Relaxed point defects in AgCuHgSnTe4 (I-4)

Each is one defect in a periodic cell, named by the atoms that it adds and removes. Nearby atoms may have rearranged, and its site needn't be the most stable one. Unless it was free, the lattice is the bulk crystal's, which may come from another functional.

One Sn vacancy (Ag6Cu6Hg6Sn5Te24, charge -4), relaxed in r2SCAN+rVV10:
47
Lattice="3.1833 -9.5499 -6.2056 3.1833 9.5499 -6.2056 9.5499 -3.1833 6.2056" pbc="T T T"
Hg 6.592 -3.283 -9.537
Sn 9.564 -0.038 -9.296
Hg 6.39 3.134 -9.227
Te 4.884 -4.871 -7.649
Te 7.894 -1.499 -7.611
Te 4.829 1.474 -7.506
Ag 9.682 -3.289 -6.361
Cu 6.432 -6.455 -6.294
Ag 3.215 -3.182 -6.218
Ag 15.897 -3.191 -6.178
Cu 12.704 0.001 -6.194
Cu 6.477 0.038 -6.132
Ag 9.441 3.087 -6.06
Ag 3.26 3.348 -6.103
Cu 6.245 6.351 -6.146
Te 7.844 -4.83 -4.86
Te 4.906 -7.887 -4.782
Te 14.19 -4.896 -4.795
Te 11.217 -1.569 -4.795
Te 4.9 -1.516 -4.773
Te 7.602 1.699 -4.607
Te 5.142 4.65 -4.64
Hg 9.41 0.151 -3.311
Hg 9.552 -6.38 -3.165
Sn 6.372 -3.208 -3.096
Sn 12.79 -3.162 -3.114
Sn 12.71 3.193 -3.085
Hg 3.327 0.177 -2.925
Hg 9.344 6.206 -2.892
Te 4.908 1.938 -1.59
Te 7.799 4.374 -1.615
Te 11.049 -11.04 -1.43
Te 8.002 -8.023 -1.398
Te 11.072 -4.643 -1.43
Te 1.669 -1.663 -1.444
Te 7.994 -1.657 -1.424
Te 11.053 1.686 -1.424
Te 4.7 -4.632 -1.345
Ag 6.223 0.093 -0.087
Cu 9.466 3.249 -0.094
Cu 9.514 -3.149 -0.014
Te 11.046 -8.037 1.433
Te 8.047 -4.701 1.421
Te 4.679 -1.668 1.405
Te 11.054 -1.637 1.39
Te 8.076 1.624 1.358
Sn 9.566 0.001 3.101

One Sn vacancy (Ag6Cu6Hg6Sn5Te24, charge -3, atomic moments summing to 0.7 μB), relaxed in r2SCAN+rVV10:
47
Lattice="3.1833 -9.5499 -6.2056 3.1833 9.5499 -6.2056 9.5499 -3.1833 6.2056" pbc="T T T"
Hg 6.571 -3.282 -9.488
Sn 9.565 -0.022 -9.291
Hg 6.387 3.147 -9.233
Te 4.892 -4.879 -7.634
Te 7.912 -1.506 -7.595
Te 4.827 1.468 -7.528
Ag 9.698 -3.307 -6.359
Cu 6.442 -6.472 -6.292
Ag 3.212 -3.192 -6.216
Ag 15.902 -3.192 -6.18
Cu 12.71 -0.017 -6.188
Cu 6.463 0.028 -6.139
Ag 9.454 3.097 -6.072
Ag 3.227 3.306 -6.109
Cu 6.276 6.356 -6.141
Te 7.845 -4.832 -4.864
Te 4.902 -7.884 -4.783
Te 14.204 -4.888 -4.788
Te 11.206 -1.569 -4.791
Te 4.89 -1.519 -4.776
Te 5.101 4.664 -4.683
Te 7.612 1.695 -4.641
Hg 9.411 0.148 -3.293
Hg 9.541 -6.383 -3.162
Sn 6.378 -3.2 -3.107
Sn 12.766 -3.173 -3.102
Sn 12.714 3.195 -3.083
Hg 3.332 0.16 -2.916
Hg 9.364 6.223 -2.911
Te 4.911 1.963 -1.634
Te 7.828 4.379 -1.64
Te 11.061 -11.039 -1.427
Te 8.014 -8.03 -1.383
Te 11.061 -4.655 -1.419
Te 4.716 -4.631 -1.358
Te 1.672 -1.672 -1.424
Te 7.989 -1.644 -1.421
Te 11.041 1.695 -1.41
Ag 6.208 0.11 -0.107
Cu 9.473 3.26 -0.073
Cu 9.51 -3.145 -0.015
Te 11.038 -8.038 1.435
Te 8.049 -4.695 1.424
Te 11.043 -1.655 1.413
Te 4.687 -1.649 1.406
Te 8.067 1.629 1.354
Sn 9.562 0.011 3.103

One interstitial Te atom (Ag6Cu6Hg6Sn6Te25, charge -2), relaxed in r2SCAN+rVV10:
49
Lattice="3.1833 -9.5499 -6.2056 3.1833 9.5499 -6.2056 9.5499 -3.1833 6.2056" pbc="T T T"
Ag 6.451 -0.118 -12.278
Hg 6.191 -3.535 -9.365
Sn 9.568 -0.132 -9.276
Te 5.025 1.475 -7.818
Te 7.834 -1.641 -7.716
Te 5.107 -4.858 -7.204
Ag 3.353 3.106 -6.414
Ag 9.599 -3.233 -6.345
Cu 6.467 -0.017 -6.307
Cu 12.705 -0.271 -6.221
Ag 3.397 -3.016 -6.055
Cu 6.685 -6.371 -5.906
Te 4.906 4.816 -4.911
Te 5.046 -7.978 -4.83
Te 14.21 -4.941 -4.796
Te 7.902 1.508 -4.839
Te 11.175 -1.605 -4.722
Te 4.947 -1.28 -4.665
Te 8.266 -4.934 -4.586
Hg 3.285 -6.312 -3.311
Sn 6.497 -3.168 -3.302
Sn 6.376 3.181 -3.195
Sn 12.777 -3.23 -3.126
Hg 3.035 0.022 -3.056
Hg 9.515 -0.031 -3.018
Hg 9.78 -6.655 -2.584
Sn 12.031 -8.577 -2.057
Te 8.122 4.786 -1.698
Te 4.768 -4.622 -1.574
Te 4.575 1.823 -1.566
Te 1.615 -1.772 -1.465
Te 11.16 -11.239 -1.364
Te 7.946 -1.677 -1.367
Te 11.102 1.73 -1.436
Te 11.2 -4.618 -1.291
Te 7.9 -8.227 -1.214
Ag 6.17 0.041 -0.206
Cu 3.212 -3.221 -0.121
Cu 9.601 -3.081 -0.079
Cu 9.438 3.272 -0.079
Ag 6.3 -6.27 -0.007
Te 7.262 2.311 0.967
Te 11.049 -8.072 1.179
Te 8.189 -4.73 1.256
Te 4.659 -1.67 1.303
Te 11.232 -1.729 1.265
Te 9.723 0.739 1.429
Hg 6.547 -3.077 2.886
Sn 9.585 -6.463 2.965

One interstitial Te atom (Ag6Cu6Hg6Sn6Te25, charge -1, atomic moments summing to 0.7 μB), relaxed in r2SCAN+rVV10:
49
Lattice="3.1833 -9.5499 -6.2056 3.1833 9.5499 -6.2056 9.5499 -3.1833 6.2056" pbc="T T T"
Ag 6.464 -0.109 -12.286
Hg 6.282 -3.334 -9.317
Sn 9.58 -0.083 -9.264
Te 5.002 1.459 -7.772
Te 7.884 -1.592 -7.65
Te 5.092 -5.029 -7.486
Ag 3.355 3.141 -6.388
Ag 9.621 -3.261 -6.32
Cu 6.422 -0.031 -6.257
Ag 3.436 -3.241 -6.185
Cu 12.735 -0.203 -6.169
Cu 6.644 -6.352 -5.961
Te 4.903 4.835 -4.859
Te 5.034 -7.955 -4.823
Te 14.202 -4.929 -4.809
Te 7.866 1.524 -4.836
Te 11.19 -1.6 -4.737
Te 4.897 -1.426 -4.748
Te 8.071 -4.805 -4.591
Hg 3.302 -6.345 -3.242
Sn 6.419 -3.118 -3.176
Sn 6.379 3.194 -3.16
Sn 12.769 -3.222 -3.118
Hg 3.075 -0.002 -3.105
Hg 9.512 -0.016 -3.092
Hg 9.689 -6.558 -2.72
Sn 11.935 -8.527 -2.154
Te 8.162 4.768 -1.653
Te 4.761 -4.64 -1.497
Te 11.141 1.705 -1.49
Te 4.6 1.762 -1.539
Te 1.672 -1.751 -1.425
Te 8.016 -1.693 -1.373
Te 11.185 -11.173 -1.316
Te 11.233 -4.683 -1.31
Te 7.951 -8.191 -1.231
Ag 6.219 -0.008 -0.176
Cu 9.659 -3.151 -0.076
Cu 9.517 3.181 -0.098
Ag 6.345 -6.297 0.018
Cu 3.231 -3.214 -0.049
Te 7.224 2.407 0.839
Te 11.059 -8.069 1.297
Te 8.18 -4.702 1.294
Te 11.235 -1.715 1.263
Te 9.447 0.575 1.299
Te 4.688 -1.661 1.367
Sn 9.616 -6.386 3.004
Hg 6.584 -3.041 2.96

One interstitial Ag atom (Ag7Cu6Hg6Sn6Te24, charge +1), relaxed in r2SCAN+rVV10:
49
Lattice="3.1833 -9.5499 -6.2056 3.1833 9.5499 -6.2056 9.5499 -3.1833 6.2056" pbc="T T T"
Ag 6.459 -0.126 -12.255
Hg 6.296 3.19 -9.353
Hg 6.388 -3.197 -9.303
Sn 9.45 0.001 -9.316
Te 4.87 -4.85 -7.57
Te 7.854 -1.482 -7.589
Te 4.819 1.509 -7.628
Cu 6.295 6.282 -6.34
Cu 6.401 -6.372 -6.246
Ag 3.185 -3.177 -6.173
Ag 9.527 -3.139 -6.155
Cu 6.328 0.023 -6.235
Ag 3.18 3.2 -6.2
Ag 9.439 3.29 -6.04
Te 4.88 -7.85 -4.824
Te 14.188 -4.881 -4.784
Te 7.847 -4.841 -4.805
Te 4.895 -1.527 -4.804
Te 11.28 -1.496 -4.845
Te 7.827 1.488 -4.79
Te 4.883 4.829 -4.797
Ag 9.536 -9.551 -3.176
Hg 9.55 -6.282 -3.072
Sn 6.381 -3.169 -3.101
Sn 12.735 -3.157 -3.135
Hg 3.236 0.009 -3.094
Hg 9.56 -0.034 -3.113
Sn 6.369 3.168 -3.107
Hg 9.559 6.282 -3.094
Te 4.707 -4.695 -1.472
Te 1.644 -1.695 -1.461
Te 11.2 -11.104 -1.388
Te 7.898 -7.994 -1.371
Te 11.111 -4.64 -1.397
Te 8 -1.664 -1.384
Te 4.755 1.677 -1.38
Te 11.079 1.691 -1.436
Te 7.964 4.701 -1.391
Cu 9.548 -9.559 -0.183
Cu 9.558 -3.152 -0.051
Cu 9.58 3.246 -0.126
Ag 6.368 -0.005 0.145
Te 10.991 -8.042 1.328
Te 8.103 -4.688 1.386
Te 4.561 -1.726 1.397
Te 11.073 -1.686 1.385
Te 8.16 1.693 1.435
Sn 9.552 -6.392 3.066
Sn 9.681 -0.01 3.108

One interstitial Hg atom (Ag6Cu6Hg7Sn6Te24, charge +2), relaxed in r2SCAN+rVV10:
49
Lattice="3.1833 -9.5499 -6.2056 3.1833 9.5499 -6.2056 9.5499 -3.1833 6.2056" pbc="T T T"
Ag 6.452 -0.152 -12.235
Hg 6.269 3.2 -9.351
Hg 6.399 -3.197 -9.322
Sn 9.354 -0.004 -9.323
Te 4.898 -4.831 -7.56
Te 7.817 -1.493 -7.572
Te 4.82 1.521 -7.618
Cu 6.287 6.258 -6.371
Cu 6.397 -6.388 -6.258
Cu 6.32 0.033 -6.226
Ag 3.186 3.213 -6.188
Ag 3.221 -3.189 -6.138
Ag 9.493 -3.12 -6.13
Ag 9.434 3.293 -6.007
Te 4.837 -7.831 -4.852
Te 14.172 -4.891 -4.778
Te 7.809 -4.831 -4.813
Te 4.896 -1.51 -4.784
Te 11.266 -1.502 -4.844
Te 7.839 1.476 -4.79
Te 4.9 4.83 -4.793
Hg 9.539 -9.543 -3.228
Hg 9.57 -6.125 -3.08
Sn 6.373 -3.151 -3.083
Sn 12.747 -3.135 -3.137
Hg 3.232 -0.007 -3.07
Hg 9.557 -0.037 -3.106
Sn 6.367 3.145 -3.11
Hg 9.562 6.132 -3.104
Te 4.717 -4.716 -1.475
Te 1.627 -1.705 -1.459
Te 11.206 -11.118 -1.41
Te 7.874 -7.988 -1.412
Te 11.172 -4.632 -1.366
Te 8.017 -1.672 -1.362
Te 4.76 1.663 -1.367
Te 11.082 1.682 -1.442
Te 7.909 4.709 -1.372
Cu 9.531 -9.564 -0.161
Cu 9.604 3.292 -0.193
Cu 9.603 -3.145 -0.057
Ag 6.375 -0.015 0.137
Te 10.989 -8.041 1.307
Te 8.141 -4.7 1.353
Te 4.516 -1.757 1.417
Te 11.104 -1.69 1.39
Te 8.211 1.738 1.434
Sn 9.554 -6.409 3.058
Sn 9.749 -0.003 3.116

One interstitial Hg atom (Ag6Cu6Hg7Sn6Te24, charge +1, atomic moments summing to 0.7 μB), relaxed in r2SCAN+rVV10:
49
Lattice="3.1833 -9.5499 -6.2056 3.1833 9.5499 -6.2056 9.5499 -3.1833 6.2056" pbc="T T T"
Ag 6.431 -0.153 -12.253
Hg 6.401 -3.198 -9.282
Sn 9.399 0.003 -9.345
Hg 6.302 3.185 -9.346
Te 4.888 -4.846 -7.565
Te 7.831 -1.477 -7.574
Te 4.82 1.517 -7.626
Cu 6.252 6.229 -6.348
Cu 6.395 -6.384 -6.229
Ag 3.217 -3.179 -6.161
Cu 6.315 0.033 -6.223
Ag 9.506 -3.122 -6.144
Ag 9.436 3.295 -6.016
Te 4.814 -7.837 -4.862
Te 11.286 -1.496 -4.858
Te 14.186 -4.905 -4.773
Te 7.826 -4.831 -4.799
Te 4.892 -1.509 -4.777
Te 7.828 1.485 -4.787
Te 4.865 4.806 -4.778
Hg 9.52 -9.564 -3.229
Hg 9.566 -6.18 -3.056
Sn 6.376 -3.156 -3.085
Sn 12.749 -3.147 -3.143
Hg 9.56 -0.054 -3.13
Hg 3.214 -0.016 -3.066
Sn 6.361 3.146 -3.098
Hg 9.549 6.192 -3.122
Te 4.709 -4.703 -1.462
Te 11.086 1.68 -1.465
Te 11.215 -11.123 -1.374
Te 7.898 -7.959 -1.369
Te 11.158 -4.618 -1.369
Te 1.624 -1.718 -1.446
Te 8.027 -1.67 -1.373
Te 4.737 1.669 -1.368
Te 7.931 4.705 -1.381
Cu 9.616 3.28 -0.194
Cu 9.561 -9.538 -0.144
Cu 9.599 -3.134 -0.033
Ag 12.724 0.017 -0.003
Ag 6.38 -0.001 0.104
Te 11.023 -8.036 1.335
Te 8.135 -4.696 1.363
Te 4.532 -1.798 1.36
Te 11.098 -1.676 1.408
Te 8.207 1.782 1.408
Sn 9.561 -6.404 3.046
Sn 9.694 0.014 3.108

One interstitial Sn atom (Ag6Cu6Hg6Sn7Te24, charge +1, atomic moments summing to 0.7 μB), relaxed in r2SCAN+rVV10:
49
Lattice="3.1833 -9.5499 -6.2056 3.1833 9.5499 -6.2056 9.5499 -3.1833 6.2056" pbc="T T T"
Hg 6.62 -2.965 -9.232
Te 4.775 -4.885 -7.692
Te 4.904 1.406 -7.69
Te 8.039 -1.39 -7.508
Cu 6.311 -6.312 -6.267
Ag 9.593 -3.253 -6.159
Cu 6.385 0.004 -6.166
Cu 12.651 -0.003 -6.178
Te 4.898 -7.887 -4.84
Te 7.803 -4.836 -4.824
Te 14.199 -4.749 -4.807
Te 4.876 -1.544 -4.833
Te 11.187 -1.524 -4.763
Te 7.877 1.561 -4.841
Te 4.969 4.786 -4.818
Hg 9.293 -0.211 -3.203
Sn 6.41 -9.514 -3.145
Hg 3.203 -6.37 -3.148
Hg 9.49 -6.269 -3.088
Sn 6.336 -3.193 -3.111
Sn 12.648 -3.176 -3.084
Hg 3.233 -0.009 -3.143
Sn 6.358 3.075 -3.095
Hg 9.458 6.276 -3.142
Te 11.03 1.647 -1.664
Te 8.038 -8.054 -1.423
Te 4.701 -4.7 -1.426
Te 11.053 -4.66 -1.37
Te 1.686 -1.71 -1.446
Te 4.655 1.699 -1.393
Te 7.971 4.598 -1.427
Te 7.921 -1.72 -1.326
Te 10.831 -11.28 -1.204
Ag 12.81 -0.053 -0.217
Cu 3.198 -3.192 -0.062
Cu 9.568 3.155 -0.066
Ag 12.735 -6.388 -0.017
Ag 6.41 -6.339 -0.036
Cu 9.551 -3.136 -0.005
Ag 0.085 -0.019 -0.044
Ag 6.329 0.054 0.029
Te 11.039 -8.059 1.353
Te 8.079 -4.688 1.388
Te 4.652 -1.678 1.385
Te 11.039 -1.658 1.421
Sn 11.241 1.648 1.476
Te 8.002 1.699 1.462
Sn 9.61 -6.344 3.022
Sn 9.288 -0.219 3.272

Te in place of one Ag atom (Ag5Cu6Hg6Sn6Te25, charge +3), relaxed in r2SCAN+rVV10:
48
Lattice="3.1833 -9.5499 -6.2056 3.1833 9.5499 -6.2056 9.5499 -3.1833 6.2056" pbc="T T T"
Hg 6.546 -3.28 -9.27
Sn 9.604 -0.074 -9.28
Hg 6.198 3.24 -9.215
Te 4.828 -4.823 -7.619
Te 7.859 -1.455 -7.606
Te 4.817 1.448 -7.597
Cu 6.39 -6.32 -6.315
Ag 9.474 -3.196 -6.213
Cu 6.333 -0.009 -6.189
Cu 12.588 0.082 -6.069
Ag 9.561 3.202 -6.134
Cu 6.5 6.27 -6.092
Te 14.113 -5.025 -4.754
Te 7.824 -4.879 -4.782
Te 4.876 -1.555 -4.804
Te 11.163 -1.556 -4.79
Te 7.85 1.503 -4.829
Te 4.896 4.763 -4.838
Te 4.988 -7.749 -4.743
Hg 3.286 0.11 -3.183
Hg 9.549 -6.329 -3.06
Sn 6.372 -3.181 -3.104
Sn 12.691 -3.154 -3.113
Hg 9.48 -0.006 -3.086
Sn 6.391 3.145 -3.131
Sn 12.699 3.147 -3.097
Hg 9.512 6.244 -3.133
Te 10.841 -10.802 -1.484
Te 1.911 -1.872 -1.456
Te 7.995 -8.028 -1.408
Te 4.734 -4.715 -1.428
Te 11.094 -4.661 -1.403
Te 7.999 -1.701 -1.392
Te 11.074 1.643 -1.415
Te 4.75 1.7 -1.4
Te 7.953 4.687 -1.413
Cu 9.541 -3.184 -0.058
Cu 9.499 3.157 -0.133
Ag 12.726 -6.35 0.005
Ag 12.708 -0.051 0.006
Ag 6.435 0.053 0.011
Te 11.03 -7.996 1.39
Te 8.113 -4.697 1.409
Te 11.001 -1.693 1.399
Te 4.746 -1.641 1.393
Te 8.087 1.727 1.43
Sn 9.601 0.044 3.068
Te 9.595 -3.164 6.11

Te in place of one Ag atom (Ag5Cu6Hg6Sn6Te25, charge +1), relaxed in r2SCAN+rVV10:
48
Lattice="3.1833 -9.5499 -6.2056 3.1833 9.5499 -6.2056 9.5499 -3.1833 6.2056" pbc="T T T"
Hg 6.585 -3.36 -9.263
Hg 6.283 3.312 -9.121
Te 7.904 -1.457 -7.664
Te 4.833 -4.863 -7.615
Te 4.822 1.466 -7.599
Cu 6.44 -6.317 -6.311
Ag 9.54 -3.156 -6.252
Cu 6.366 -0.009 -6.247
Cu 12.6 0.128 -6.172
Ag 3.174 3.175 -6.18
Ag 9.532 3.227 -6.128
Te 15.356 -2.632 -5.615
Te 4.973 4.791 -4.885
Te 7.915 -4.861 -4.828
Te 4.938 -1.581 -4.848
Te 11.246 -1.546 -4.838
Te 7.872 1.476 -4.835
Te 14.083 -5.116 -4.702
Te 5.077 -7.645 -4.592
Hg 9.502 6.148 -3.201
Sn 6.462 -9.581 -3.107
Hg 9.62 -6.358 -3.111
Sn 6.424 -3.206 -3.137
Sn 12.74 -3.184 -3.132
Hg 3.209 -0.204 -3.085
Hg 9.536 -0.063 -3.122
Sn 6.37 3.098 -3.147
Te 10.797 -10.832 -1.609
Te 4.693 1.647 -1.463
Te 11.098 1.638 -1.472
Te 7.979 -7.956 -1.412
Te 4.78 -4.604 -1.368
Te 11.072 -4.635 -1.412
Te 1.574 -1.674 -1.36
Te 8.008 -1.692 -1.407
Te 7.962 4.624 -1.421
Cu 3.183 -3.124 -0.091
Cu 9.49 3.07 -0.136
Ag 12.708 -6.344 -0.019
Cu 9.548 -3.146 -0.03
Ag 6.357 0.015 -0.006
Te 11.071 -8.056 1.381
Te 8.159 -4.746 1.396
Te 4.697 -1.694 1.378
Te 11.113 -1.75 1.397
Te 8.098 1.594 1.416
Sn 9.668 -0.06 3.048
Sn 9.632 -6.408 3.112

Te in place of one Cu atom (Ag6Cu5Hg6Sn6Te25, charge +3), relaxed in r2SCAN+rVV10:
48
Lattice="3.1833 -9.5499 -6.2056 3.1833 9.5499 -6.2056 9.5499 -3.1833 6.2056" pbc="T T T"
Hg 6.182 -3.332 -9.438
Te 4.626 1.81 -7.869
Te 8.119 -1.777 -7.849
Te 4.819 -4.915 -7.6
Te 6.339 -0.017 -6.253
Cu 6.359 -6.372 -6.225
Ag 9.628 -3.273 -6.074
Te 4.893 -7.942 -4.86
Te 14.216 -4.827 -4.853
Te 7.86 -4.906 -4.805
Te 11.275 -1.514 -4.837
Te 4.919 4.852 -4.833
Te 8.081 1.666 -4.593
Te 4.622 -1.747 -4.549
Hg 3.394 -6.221 -3.275
Sn 6.483 -9.491 -3.178
Sn 12.658 -3.26 -3.164
Hg 9.597 -6.401 -3.104
Sn 6.474 -3.274 -3.043
Sn 6.302 3.254 -3.034
Hg 9.739 -0.186 -2.924
Hg 2.99 0.178 -2.945
Te 11.075 -11.035 -1.409
Te 8.043 -8.052 -1.393
Te 4.695 -4.633 -1.373
Te 11.026 -4.641 -1.393
Te 1.631 -1.712 -1.381
Te 4.725 1.69 -1.363
Te 11.07 1.741 -1.379
Te 8.044 4.692 -1.423
Te 7.99 -1.671 -1.349
Ag 12.65 -6.419 -0.113
Ag 6.417 -6.305 -0.089
Cu 9.561 -9.545 -0.044
Cu 9.496 -3.181 0.006
Cu 3.187 -3.135 0.001
Cu 9.517 3.21 -0.005
Ag 6.366 0.018 0.057
Ag 12.651 0.079 0.133
Te 11.008 -8.036 1.388
Te 8.062 -4.722 1.424
Te 4.704 -1.68 1.398
Te 10.981 -1.655 1.392
Te 8.078 1.665 1.398
Sn 9.557 -6.373 3.102
Hg 6.408 -3.171 3.106
Sn 9.516 0.001 3.1
Ag 9.532 -3.181 6.161

Te in place of one Cu atom (Ag6Cu5Hg6Sn6Te25, charge +1), loosely relaxed in r2SCAN+rVV10:
48
Lattice="3.1833 -9.5499 -6.2056 3.1833 9.5499 -6.2056 9.5499 -3.1833 6.2056" pbc="T T T"
Hg 6.548 -3.105 -9.257
Te 4.602 1.825 -7.925
Te 4.931 -4.856 -7.683
Te 7.838 -1.139 -7.744
Ag 9.353 -2.964 -6.414
Cu 6.455 -6.316 -6.277
Cu 6.386 6.314 -6.221
Ag 15.849 -3.118 -6.12
Te 5.509 0.287 -5.527
Te 5.081 -7.982 -4.933
Te 7.931 -4.801 -4.887
Te 11.239 -1.592 -4.928
Te 14.24 -4.871 -4.785
Te 4.89 4.816 -4.82
Te 7.998 1.538 -4.692
Te 4.321 -2.024 -4.19
Hg 3.531 -6.403 -3.273
Sn 6.561 -9.669 -3.239
Hg 9.605 -6.341 -3.176
Sn 12.68 -3.245 -3.185
Sn 6.42 3.246 -3.101
Sn 6.469 -3.354 -3.021
Hg 9.766 -0.197 -3.021
Hg 2.857 0.204 -2.767
Te 11.126 -11.023 -1.458
Te 8.126 -8.104 -1.528
Te 10.97 1.802 -1.455
Te 11.091 -4.685 -1.4
Te 8.077 -1.738 -1.394
Te 4.798 1.715 -1.419
Te 7.952 4.814 -1.384
Te 4.751 -4.786 -1.323
Te 1.541 -1.762 -1.239
Cu 9.561 -9.584 -0.059
Ag 6.513 -6.46 -0.095
Ag 12.666 -6.529 -0.126
Cu 9.564 -3.236 0.031
Ag 6.443 0.01 -0.045
Ag 12.581 0.153 0.017
Cu 9.484 3.319 -0.035
Te 4.829 -1.766 1.274
Te 8.106 1.681 1.348
Te 11.063 -8.172 1.422
Te 8.123 -4.814 1.418
Te 11.028 -1.652 1.392
Sn 9.632 -6.448 3.101
Hg 6.454 -3.237 3.095
Sn 9.578 0.054 3.07

Ag in place of one Te atom (Ag7Cu6Hg6Sn6Te23, charge -1), relaxed in r2SCAN+rVV10:
48
Lattice="3.1833 -9.5499 -6.2056 3.1833 9.5499 -6.2056 9.5499 -3.1833 6.2056" pbc="T T T"
Sn 9.59 -0.011 -9.273
Hg 6.375 3.187 -9.284
Hg 6.36 -3.182 -9.249
Te 4.808 -4.885 -7.542
Te 8.072 -1.615 -7.525
Te 4.89 1.535 -7.438
Cu 6.12 -0.48 -6.504
Ag 3.209 9.505 -6.191
Cu 6.354 -6.364 -6.147
Cu 12.698 -0.099 -6.095
Cu 6.379 6.345 -6.127
Ag 9.783 -3.24 -5.958
Ag 7.299 1.687 -5.614
Te 14.232 -4.891 -4.788
Te 7.857 -4.848 -4.758
Te 4.876 -7.92 -4.742
Te 4.86 4.876 -4.698
Te 4.868 -1.608 -4.643
Te 11.229 -1.452 -4.515
Hg 9.568 1.18 -4.109
Sn 6.394 2.901 -3.305
Hg 9.661 -6.371 -3.136
Sn 12.802 -3.196 -3.053
Hg 3.184 0.112 -3.026
Sn 12.753 3.212 -3.036
Hg 9.465 6.268 -2.969
Sn 6.454 -3.23 -2.94
Te 8.166 -1.532 -1.636
Te 11.025 1.654 -1.527
Te 11.064 -11.073 -1.352
Te 8.14 -8.098 -1.422
Te 11.068 -4.628 -1.361
Te 1.73 -1.707 -1.379
Te 7.901 4.522 -1.436
Te 4.721 -4.769 -1.253
Te 4.722 1.713 -1.323
Cu 9.442 -3.092 -0.078
Ag 6.428 -0.097 -0.063
Ag 6.486 -6.439 0.043
Ag 12.69 -6.345 0.048
Cu 9.581 3.16 -0.049
Ag 12.665 0.106 0.101
Te 8.082 -4.665 1.445
Te 4.711 -1.666 1.445
Te 11.006 -1.673 1.413
Te 8.115 1.608 1.381
Te 11.013 -8.036 1.458
Sn 9.545 -0.025 3.147

Ag in place of one Te atom (Ag7Cu6Hg6Sn6Te23, charge -3), relaxed in r2SCAN+rVV10:
48
Lattice="3.1833 -9.5499 -6.2056 3.1833 9.5499 -6.2056 9.5499 -3.1833 6.2056" pbc="T T T"
Hg 6.233 -3.112 -9.207
Te 8.033 -1.58 -7.552
Te 4.728 -4.863 -7.492
Te 5.039 1.72 -7.351
Cu 6.208 -0.307 -6.484
Cu 6.32 -6.329 -6.151
Cu 12.797 -0.14 -6.172
Ag 3.276 9.359 -6.182
Ag 9.909 2.936 -6.088
Ag 9.674 -3.236 -5.985
Cu 6.377 6.193 -6.033
Ag 7.314 1.996 -5.644
Te 4.901 -7.968 -4.778
Te 14.144 -4.869 -4.776
Te 7.733 -4.75 -4.734
Te 4.917 -1.522 -4.725
Te 11.25 -1.467 -4.654
Te 4.774 4.897 -4.525
Hg 9.393 0.932 -4.142
Hg 9.571 -6.25 -3.261
Hg 3.224 -6.355 -3.172
Sn 6.385 2.894 -3.213
Sn 6.442 -9.614 -3.102
Hg 3.237 0.048 -3.066
Sn 12.835 -3.064 -2.968
Sn 12.732 3.183 -3.023
Hg 9.502 6.209 -3.013
Sn 6.296 -3.175 -2.739
Te 8.257 -1.393 -1.732
Te 8.249 -8.171 -1.53
Te 10.974 1.621 -1.541
Te 11.159 -11.161 -1.375
Te 10.999 -4.62 -1.438
Te 1.819 -1.826 -1.387
Te 7.918 4.563 -1.399
Te 4.662 1.696 -1.272
Te 4.635 -5.139 -1
Cu 9.469 -2.993 -0.15
Ag 6.447 -0.119 -0.115
Cu 9.546 3.118 -0.043
Ag 12.642 -6.228 0.065
Ag 12.659 0.172 0.124
Te 11.022 -8.019 1.424
Te 8.145 -4.644 1.41
Te 4.747 -1.733 1.396
Te 11.042 -1.674 1.414
Te 8.066 1.597 1.399
Sn 9.555 -0.029 3.129

Ag in place of one Sn atom (Ag7Cu6Hg6Sn5Te24, charge -3), relaxed in r2SCAN+rVV10:
48
Lattice="3.1833 -9.5499 -6.2056 3.1833 9.5499 -6.2056 9.5499 -3.1833 6.2056" pbc="T T T"
Hg 6.569 -3.267 -9.456
Sn 9.569 -0.04 -9.301
Hg 6.365 3.142 -9.234
Te 4.881 -4.849 -7.643
Te 7.909 -1.517 -7.623
Te 4.814 1.466 -7.543
Cu 6.346 -6.408 -6.233
Ag 3.197 -3.18 -6.218
Ag 9.622 -3.184 -6.208
Ag 15.903 -3.176 -6.189
Cu 6.41 -0.023 -6.211
Ag 9.536 3.166 -6.186
Cu 6.275 6.407 -6.21
Te 4.874 -7.896 -4.754
Te 14.249 -4.867 -4.752
Te 7.837 -4.845 -4.845
Te 4.883 -1.517 -4.789
Te 11.268 -1.504 -4.762
Te 7.787 1.571 -4.834
Te 4.966 4.746 -4.828
Hg 9.572 -6.392 -3.172
Hg 9.427 0.11 -3.225
Sn 6.36 -3.203 -3.109
Sn 12.771 -3.175 -3.118
Ag 6.37 3.137 -3.086
Sn 12.7 3.184 -3.097
Hg 3.26 0.13 -3.017
Hg 9.427 6.234 -2.955
Te 1.633 -1.653 -1.465
Te 11.072 -11.032 -1.431
Te 8.043 -8.048 -1.426
Te 11.069 -4.658 -1.439
Te 4.686 -4.628 -1.365
Te 8.01 -1.68 -1.436
Te 4.752 1.737 -1.388
Te 11.021 1.707 -1.433
Te 7.947 4.578 -1.385
Cu 9.567 -9.533 0.001
Cu 9.523 -3.169 -0.033
Ag 6.317 -0.007 0.002
Ag 12.717 0.075 0
Cu 9.555 3.237 0.005
Te 11.053 -8.023 1.435
Te 8.055 -4.693 1.41
Te 4.671 -1.707 1.426
Te 11.032 -1.653 1.376
Te 8.11 1.622 1.369
Sn 9.586 -0.003 3.113
